Relaxed crystal structures

La2AgIn8 (P4/mmm), relaxed in r2SCAN:
{"group": "P4/mmm", "cell": {"a": 4.837, "c": 12.36}, "sites": [["La", "2g", 0, 0, 0.3106], ["Ag", "1a", 0, 0, 0], ["In", "2e", 0, 0.5, 0.5], ["In", "2h", 0.5, 0.5, 0.3075], ["In", "4i", 0, 0.5, 0.1256]]}

La2AgIn8 (P4/mmm), relaxed in revTPSS:
{"group": "P4/mmm", "cell": {"a": 4.774, "c": 12.183}, "sites": [["La", "2g", 0, 0, 0.3104], ["Ag", "1a", 0, 0, 0], ["In", "2e", 0, 0.5, 0.5], ["In", "2h", 0.5, 0.5, 0.3103], ["In", "4i", 0, 0.5, 0.126]]}
